Relaxed crystal structures

NaAuCd (Pnma), relaxed in r2SCAN:
{"group": "Pnma", "cell": {"a": 7.406, "b": 4.332, "c": 8.534}, "sites": [["Na", "4c", 0.0283, 0.25, 0.1713], ["Cd", "4c", 0.1456, 0.25, 0.564], ["Au", "4c", 0.2695, 0.25, 0.8685]]}

NaPdAu (Imma), relaxed in r2SCAN:
{"group": "Imma", "cell": {"a": 5.489, "b": 5.418, "c": 7.659}, "sites": [["Na", "4e", 0, 0.25, 0.1279], ["Pd", "4b", 0, 0, 0.5], ["Au", "4d", 0.25, 0.25, 0.75]]}

NaPdPt (Imma), relaxed in r2SCAN:
{"group": "Imma", "cell": {"a": 5.284, "b": 5.319, "c": 7.528}, "sites": [["Na", "4e", 0, 0.25, 0.1238], ["Pd", "4b", 0, 0, 0.5], ["Pt", "4d", 0.25, 0.25, 0.75]]}

NaPdPt (Cmcm), relaxed in r2SCAN:
{"group": "Cmcm", "cell": {"a": 5.252, "b": 9.244, "c": 8.759}, "sites": [["Na", "8f", 0, 0.3308, 0.0668], ["Pd", "4a", 0, 0, 0], ["Pd", "4c", 0, 0.8256, 0.25], ["Pt", "8g", 0.2541, 0.0781, 0.25]]}
